Relaxed structures from a DFT study of SiH2F2 adsorbed on Si-terminated NiSi2(111)

They can include metastable forms and reference structures, such as a clean host or a free molecule. Learned potentials proposed many of the starting structures, and made any amorphous part.

A slab (F2H2Ni36Si73), relaxed in rev-vdW-DF2 with the first 54 atoms held:
113
Lattice="11.5344 0 0 -5.7672 9.9891 0 0 0 30" pbc="T T F"
Si 0 2.22 6
Si 3.845 2.22 6
Si 7.69 2.22 6
Si -1.922 5.55 6
Si 1.922 5.55 6
Si 5.767 5.55 6
Si -3.845 8.879 6
Si 0 8.879 6
Si 3.845 8.879 6
Ni 1.922 1.11 6.785
Ni 5.767 1.11 6.785
Ni 9.612 1.11 6.785
Ni 0 4.44 6.785
Ni 3.845 4.44 6.785
Ni 7.69 4.44 6.785
Ni -1.922 7.769 6.785
Ni 1.922 7.769 6.785
Ni 5.767 7.769 6.785
Si 0 0 7.57
Si 3.845 0 7.57
Si 7.69 0 7.57
Si -1.922 3.33 7.57
Si 1.922 3.33 7.57
Si 5.767 3.33 7.57
Si -3.845 6.659 7.57
Si 0 6.659 7.57
Si 3.845 6.659 7.57
Si 1.922 1.11 9.139
Si 5.767 1.11 9.139
Si 9.612 1.11 9.139
Si 0 4.44 9.139
Si 3.845 4.44 9.139
Si 7.69 4.44 9.139
Si -1.922 7.769 9.139
Si 1.922 7.769 9.139
Si 5.767 7.769 9.139
Ni 0 0 9.924
Ni 3.845 0 9.924
Ni 7.69 0 9.924
Ni -1.922 3.33 9.924
Ni 1.922 3.33 9.924
Ni 5.767 3.33 9.924
Ni -3.845 6.659 9.924
Ni 0 6.659 9.924
Ni 3.845 6.659 9.924
Si 0 2.22 10.709
Si 3.845 2.22 10.709
Si 7.69 2.22 10.709
Si -1.922 5.55 10.709
Si 1.922 5.55 10.709
Si 5.767 5.55 10.709
Si -3.845 8.879 10.709
Si 0 8.879 10.709
Si 3.845 8.879 10.709
Si -1.888 3.31 12.271
Si 1.957 3.31 12.271
Si 5.801 3.31 12.271
Si -3.811 6.64 12.271
Si 0.034 6.639 12.271
Si 3.879 6.639 12.271
Si -5.733 9.969 12.271
Si -1.889 9.969 12.271
Si 1.956 9.969 12.271
Ni 0.038 2.199 13.063
Ni 3.881 2.199 13.066
Ni 7.726 2.199 13.063
Ni -1.886 5.528 13.065
Ni 1.959 5.528 13.066
Ni 5.803 5.528 13.064
Ni -3.808 8.858 13.065
Ni 0.036 8.858 13.064
Ni 3.881 8.857 13.063
Si 9.651 1.087 13.848
Si 1.962 1.087 13.852
Si 5.806 1.087 13.851
Si 0.039 4.417 13.852
Si 3.884 4.417 13.853
Si 7.728 4.417 13.85
Si -1.883 7.747 13.851
Si 1.961 7.747 13.851
Si 5.806 7.746 13.85
Si 0.056 2.188 15.441
Si 3.9 2.188 15.445
Si 7.743 2.188 15.442
Si -1.867 5.518 15.443
Si 1.978 5.517 15.445
Si 5.821 5.517 15.443
Si -3.789 8.847 15.443
Si 0.055 8.847 15.443
Si 3.9 8.846 15.442
Ni 1.977 1.078 16.159
Ni 5.823 1.078 16.159
Ni 9.667 1.077 16.152
Ni 0.055 4.407 16.16
Ni 3.9 4.408 16.161
Ni 7.744 4.408 16.156
Ni -1.867 7.737 16.159
Ni 1.978 7.737 16.159
Ni 5.822 7.736 16.157
Si -1.87 3.298 16.876
Si 1.977 3.297 16.885
Si 5.824 3.297 16.887
Si -3.79 6.627 16.883
Si 0.055 6.628 16.884
Si 3.9 6.629 16.886
Si -5.713 9.955 16.877
Si -1.867 9.957 16.884
Si 1.978 9.957 16.881
H -0.55 1.851 19.725
F 8.488 1.918 19.958
F 4.001 9.659 19.962
Si 9.845 1.203 20.415
H 9.907 1.241 21.893

A slab (F2H2Ni36Si73), relaxed in rev-vdW-DF2 with the first 54 atoms held:
113
Lattice="11.5344 0 0 -5.7672 9.9891 0 0 0 30" pbc="T T F"
Si 0 2.22 6
Si 3.845 2.22 6
Si 7.69 2.22 6
Si -1.922 5.55 6
Si 1.922 5.55 6
Si 5.767 5.55 6
Si -3.845 8.879 6
Si 0 8.879 6
Si 3.845 8.879 6
Ni 1.922 1.11 6.785
Ni 5.767 1.11 6.785
Ni 9.612 1.11 6.785
Ni 0 4.44 6.785
Ni 3.845 4.44 6.785
Ni 7.69 4.44 6.785
Ni -1.922 7.769 6.785
Ni 1.922 7.769 6.785
Ni 5.767 7.769 6.785
Si 0 0 7.57
Si 3.845 0 7.57
Si 7.69 0 7.57
Si -1.922 3.33 7.57
Si 1.922 3.33 7.57
Si 5.767 3.33 7.57
Si -3.845 6.659 7.57
Si 0 6.659 7.57
Si 3.845 6.659 7.57
Si 1.922 1.11 9.139
Si 5.767 1.11 9.139
Si 9.612 1.11 9.139
Si 0 4.44 9.139
Si 3.845 4.44 9.139
Si 7.69 4.44 9.139
Si -1.922 7.769 9.139
Si 1.922 7.769 9.139
Si 5.767 7.769 9.139
Ni 0 0 9.924
Ni 3.845 0 9.924
Ni 7.69 0 9.924
Ni -1.922 3.33 9.924
Ni 1.922 3.33 9.924
Ni 5.767 3.33 9.924
Ni -3.845 6.659 9.924
Ni 0 6.659 9.924
Ni 3.845 6.659 9.924
Si 0 2.22 10.709
Si 3.845 2.22 10.709
Si 7.69 2.22 10.709
Si -1.922 5.55 10.709
Si 1.922 5.55 10.709
Si 5.767 5.55 10.709
Si -3.845 8.879 10.709
Si 0 8.879 10.709
Si 3.845 8.879 10.709
Si -1.889 3.31 12.272
Si 1.957 3.31 12.271
Si 5.801 3.309 12.271
Si -3.811 6.64 12.271
Si 0.034 6.64 12.272
Si 3.879 6.639 12.271
Si -5.733 9.97 12.271
Si -1.888 9.97 12.271
Si 1.956 9.969 12.271
Ni 0.037 2.199 13.064
Ni 3.882 2.198 13.066
Ni 7.726 2.198 13.065
Ni -1.886 5.529 13.066
Ni 1.959 5.528 13.064
Ni 5.804 5.527 13.063
Ni -3.807 8.858 13.063
Ni 0.037 8.858 13.065
Ni 3.881 8.858 13.063
Si 5.806 7.747 13.848
Si 1.962 1.087 13.851
Si 5.807 1.087 13.853
Si 9.651 1.087 13.851
Si 0.039 4.417 13.851
Si 3.884 4.417 13.851
Si 7.729 4.416 13.851
Si -1.882 7.747 13.851
Si 1.962 7.747 13.851
Si 0.056 2.189 15.443
Si 3.901 2.188 15.445
Si 7.745 2.187 15.444
Si -1.867 5.518 15.444
Si 1.977 5.517 15.443
Si 5.823 5.517 15.441
Si -3.788 8.847 15.441
Si 0.056 8.848 15.444
Si 3.899 8.848 15.442
Ni 1.978 1.078 16.159
Ni 5.823 1.078 16.161
Ni 9.667 1.078 16.157
Ni 0.055 4.408 16.159
Ni 3.901 4.408 16.159
Ni 7.745 4.407 16.158
Ni -1.866 7.738 16.158
Ni 1.978 7.737 16.157
Ni 5.822 7.738 16.153
Si -1.867 3.297 16.884
Si 1.978 3.298 16.885
Si 5.823 3.298 16.885
Si -3.789 6.628 16.879
Si 0.056 6.628 16.884
Si 3.899 6.629 16.878
Si -5.714 9.958 16.878
Si -1.867 9.957 16.885
Si 1.98 9.956 16.889
H 5.795 6.308 19.762
H -4.488 8.477 19.76
F 4.544 8.476 19.892
Si 5.893 7.697 20.269
F 5.983 7.647 21.864

A slab (F2H2Ni36Si73), relaxed in rev-vdW-DF2 with the first 54 atoms held:
113
Lattice="11.5344 0 0 -5.7672 9.9891 0 0 0 30" pbc="T T F"
Si 0 2.22 6
Si 3.845 2.22 6
Si 7.69 2.22 6
Si -1.922 5.55 6
Si 1.922 5.55 6
Si 5.767 5.55 6
Si -3.845 8.879 6
Si 0 8.879 6
Si 3.845 8.879 6
Ni 1.922 1.11 6.785
Ni 5.767 1.11 6.785
Ni 9.612 1.11 6.785
Ni 0 4.44 6.785
Ni 3.845 4.44 6.785
Ni 7.69 4.44 6.785
Ni -1.922 7.769 6.785
Ni 1.922 7.769 6.785
Ni 5.767 7.769 6.785
Si 0 0 7.57
Si 3.845 0 7.57
Si 7.69 0 7.57
Si -1.922 3.33 7.57
Si 1.922 3.33 7.57
Si 5.767 3.33 7.57
Si -3.845 6.659 7.57
Si 0 6.659 7.57
Si 3.845 6.659 7.57
Si 1.922 1.11 9.139
Si 5.767 1.11 9.139
Si 9.612 1.11 9.139
Si 0 4.44 9.139
Si 3.845 4.44 9.139
Si 7.69 4.44 9.139
Si -1.922 7.769 9.139
Si 1.922 7.769 9.139
Si 5.767 7.769 9.139
Ni 0 0 9.924
Ni 3.845 0 9.924
Ni 7.69 0 9.924
Ni -1.922 3.33 9.924
Ni 1.922 3.33 9.924
Ni 5.767 3.33 9.924
Ni -3.845 6.659 9.924
Ni 0 6.659 9.924
Ni 3.845 6.659 9.924
Si 0 2.22 10.709
Si 3.845 2.22 10.709
Si 7.69 2.22 10.709
Si -1.922 5.55 10.709
Si 1.922 5.55 10.709
Si 5.767 5.55 10.709
Si -3.845 8.879 10.709
Si 0 8.879 10.709
Si 3.845 8.879 10.709
Si -1.888 3.311 12.271
Si 1.956 3.31 12.271
Si 5.801 3.31 12.271
Si -3.811 6.64 12.271
Si 0.034 6.639 12.271
Si 3.879 6.64 12.271
Si -5.733 9.97 12.271
Si -1.889 9.969 12.271
Si 1.957 9.97 12.271
Ni 0.037 2.199 13.066
Ni 3.881 2.199 13.063
Ni 7.727 2.199 13.063
Ni -1.885 5.528 13.066
Ni 1.959 5.528 13.064
Ni 5.804 5.528 13.065
Ni -3.808 8.858 13.065
Ni 0.037 8.857 13.063
Ni 3.882 8.858 13.065
Si 5.806 1.087 13.848
Si 3.883 4.417 13.85
Si 1.961 7.746 13.85
Si 1.962 1.087 13.852
Si 9.652 1.087 13.851
Si 0.039 4.417 13.853
Si 7.729 4.417 13.852
Si -1.883 7.747 13.852
Si 5.807 7.747 13.851
Si 0.056 2.189 15.445
Si 3.899 2.188 15.442
Si 7.746 2.189 15.441
Si -1.867 5.518 15.445
Si 1.977 5.517 15.443
Si 5.823 5.519 15.443
Si -3.789 8.848 15.444
Si 0.055 8.847 15.442
Si 3.901 8.847 15.443
Ni 1.978 1.078 16.159
Ni 5.823 1.078 16.152
Ni 9.668 1.078 16.159
Ni 0.056 4.408 16.161
Ni 3.899 4.408 16.156
Ni 7.745 4.408 16.16
Ni -1.867 7.738 16.159
Ni 1.978 7.736 16.156
Ni 5.823 7.738 16.159
Si -1.867 3.298 16.885
Si 1.979 3.298 16.887
Si 5.82 3.298 16.876
Si -3.789 6.628 16.884
Si 0.056 6.63 16.886
Si 3.9 6.628 16.883
Si -5.711 9.957 16.884
Si -1.866 9.958 16.882
Si 1.977 9.955 16.876
H 7.209 1.867 19.704
F 4.716 1.931 19.978
F 0.234 9.675 19.977
Si 6.083 1.222 20.418
H 6.17 1.272 21.895

A slab (F2H2Ni36Si73), relaxed in rev-vdW-DF2 with the first 54 atoms held:
113
Lattice="11.5344 0 0 -5.7672 9.9891 0 0 0 30" pbc="T T F"
Si 0 2.22 6
Si 3.845 2.22 6
Si 7.69 2.22 6
Si -1.922 5.55 6
Si 1.922 5.55 6
Si 5.767 5.55 6
Si -3.845 8.879 6
Si 0 8.879 6
Si 3.845 8.879 6
Ni 1.922 1.11 6.785
Ni 5.767 1.11 6.785
Ni 9.612 1.11 6.785
Ni 0 4.44 6.785
Ni 3.845 4.44 6.785
Ni 7.69 4.44 6.785
Ni -1.922 7.769 6.785
Ni 1.922 7.769 6.785
Ni 5.767 7.769 6.785
Si 0 0 7.57
Si 3.845 0 7.57
Si 7.69 0 7.57
Si -1.922 3.33 7.57
Si 1.922 3.33 7.57
Si 5.767 3.33 7.57
Si -3.845 6.659 7.57
Si 0 6.659 7.57
Si 3.845 6.659 7.57
Si 1.922 1.11 9.139
Si 5.767 1.11 9.139
Si 9.612 1.11 9.139
Si 0 4.44 9.139
Si 3.845 4.44 9.139
Si 7.69 4.44 9.139
Si -1.922 7.769 9.139
Si 1.922 7.769 9.139
Si 5.767 7.769 9.139
Ni 0 0 9.924
Ni 3.845 0 9.924
Ni 7.69 0 9.924
Ni -1.922 3.33 9.924
Ni 1.922 3.33 9.924
Ni 5.767 3.33 9.924
Ni -3.845 6.659 9.924
Ni 0 6.659 9.924
Ni 3.845 6.659 9.924
Si 0 2.22 10.709
Si 3.845 2.22 10.709
Si 7.69 2.22 10.709
Si -1.922 5.55 10.709
Si 1.922 5.55 10.709
Si 5.767 5.55 10.709
Si -3.845 8.879 10.709
Si 0 8.879 10.709
Si 3.845 8.879 10.709
Si -1.888 3.31 12.271
Si 1.956 3.31 12.271
Si 5.801 3.31 12.271
Si -3.811 6.64 12.271
Si 0.033 6.64 12.271
Si 3.878 6.64 12.271
Si -5.733 9.97 12.271
Si -1.889 9.969 12.271
Si 1.956 9.969 12.271
Ni 0.037 2.199 13.066
Ni 3.881 2.198 13.063
Ni 7.726 2.199 13.064
Ni -1.886 5.529 13.065
Ni 1.958 5.529 13.063
Ni 5.804 5.529 13.063
Ni -3.808 8.858 13.065
Ni 0.036 8.858 13.066
Ni 3.881 8.858 13.064
Si 3.884 4.417 13.848
Si 1.962 1.087 13.851
Si 5.806 1.087 13.851
Si 9.651 1.087 13.851
Si 0.038 4.418 13.851
Si 7.728 4.417 13.851
Si -1.884 7.747 13.853
Si 1.961 7.747 13.851
Si 5.806 7.747 13.851
Si 0.055 2.188 15.444
Si 3.899 2.188 15.442
Si 7.745 2.188 15.443
Si -1.868 5.519 15.444
Si 1.976 5.518 15.441
Si 5.824 5.519 15.442
Si -3.79 8.847 15.444
Si 0.054 8.848 15.445
Si 3.899 8.849 15.442
Ni 1.978 1.077 16.158
Ni 5.822 1.078 16.159
Ni 9.667 1.079 16.159
Ni 0.054 4.409 16.158
Ni 3.9 4.409 16.153
Ni 7.745 4.408 16.158
Ni -1.868 7.737 16.161
Ni 1.977 7.738 16.159
Ni 5.822 7.738 16.157
Si -1.868 3.299 16.884
Si 1.977 3.298 16.879
Si 5.823 3.3 16.879
Si -3.792 6.627 16.888
Si 0.055 6.628 16.886
Si 3.901 6.629 16.876
Si -5.712 9.957 16.884
Si -1.867 9.958 16.885
Si 1.977 9.958 16.885
H 2.643 5.186 19.735
H 3.89 3.016 19.776
F 5.144 5.183 19.897
Si 3.789 4.411 20.267
F 3.681 4.38 21.861

A slab (F2H2Ni36Si73), relaxed in rev-vdW-DF2 with the first 54 atoms held:
113
Lattice="11.5344 0 0 -5.7672 9.9891 0 0 0 30" pbc="T T F"
Si 0 2.22 6
Si 3.845 2.22 6
Si 7.69 2.22 6
Si -1.922 5.55 6
Si 1.922 5.55 6
Si 5.767 5.55 6
Si -3.845 8.879 6
Si 0 8.879 6
Si 3.845 8.879 6
Ni 1.922 1.11 6.785
Ni 5.767 1.11 6.785
Ni 9.612 1.11 6.785
Ni 0 4.44 6.785
Ni 3.845 4.44 6.785
Ni 7.69 4.44 6.785
Ni -1.922 7.769 6.785
Ni 1.922 7.769 6.785
Ni 5.767 7.769 6.785
Si 0 0 7.57
Si 3.845 0 7.57
Si 7.69 0 7.57
Si -1.922 3.33 7.57
Si 1.922 3.33 7.57
Si 5.767 3.33 7.57
Si -3.845 6.659 7.57
Si 0 6.659 7.57
Si 3.845 6.659 7.57
Si 1.922 1.11 9.139
Si 5.767 1.11 9.139
Si 9.612 1.11 9.139
Si 0 4.44 9.139
Si 3.845 4.44 9.139
Si 7.69 4.44 9.139
Si -1.922 7.769 9.139
Si 1.922 7.769 9.139
Si 5.767 7.769 9.139
Ni 0 0 9.924
Ni 3.845 0 9.924
Ni 7.69 0 9.924
Ni -1.922 3.33 9.924
Ni 1.922 3.33 9.924
Ni 5.767 3.33 9.924
Ni -3.845 6.659 9.924
Ni 0 6.659 9.924
Ni 3.845 6.659 9.924
Si 0 2.22 10.709
Si 3.845 2.22 10.709
Si 7.69 2.22 10.709
Si -1.922 5.55 10.709
Si 1.922 5.55 10.709
Si 5.767 5.55 10.709
Si -3.845 8.879 10.709
Si 0 8.879 10.709
Si 3.845 8.879 10.709
Si -1.889 3.31 12.271
Si 1.957 3.31 12.271
Si 5.802 3.31 12.271
Si -3.811 6.639 12.271
Si 0.034 6.64 12.271
Si 3.879 6.64 12.271
Si -5.733 9.969 12.271
Si -1.888 9.969 12.271
Si 1.956 9.97 12.271
Ni 0.036 2.199 13.063
Ni 3.882 2.199 13.063
Ni 7.726 2.199 13.066
Ni -1.886 5.528 13.064
Ni 1.959 5.528 13.065
Ni 5.804 5.528 13.066
Ni -3.808 8.857 13.063
Ni 0.037 8.858 13.065
Ni 3.881 8.858 13.065
Si 1.961 1.087 13.848
Si -1.884 7.746 13.85
Si 5.807 1.087 13.851
Si 9.651 1.087 13.851
Si 0.038 4.417 13.85
Si 3.884 4.417 13.852
Si 7.729 4.417 13.853
Si 1.962 7.747 13.851
Si 5.806 7.747 13.851
Si 0.054 2.188 15.442
Si 3.901 2.188 15.441
Si 7.745 2.188 15.445
Si -1.868 5.517 15.443
Si 1.978 5.519 15.443
Si 5.823 5.518 15.445
Si -3.79 8.846 15.442
Si 0.056 8.847 15.443
Si 3.9 8.847 15.443
Ni 1.978 1.078 16.152
Ni 5.823 1.078 16.159
Ni 9.668 1.078 16.159
Ni 0.054 4.408 16.156
Ni 3.9 4.407 16.16
Ni 7.745 4.408 16.161
Ni -1.867 7.736 16.156
Ni 1.978 7.737 16.159
Ni 5.823 7.737 16.159
Si -1.865 3.297 16.887
Si 1.975 3.298 16.876
Si 5.822 3.298 16.885
Si -3.789 6.629 16.886
Si 0.055 6.627 16.883
Si 3.9 6.628 16.884
Si -5.711 9.958 16.881
Si -1.868 9.955 16.876
Si 1.978 9.957 16.884
H 3.319 1.849 19.716
F 0.824 1.903 19.966
F -3.651 9.651 19.966
Si 2.188 1.197 20.415
H 2.26 1.239 21.893
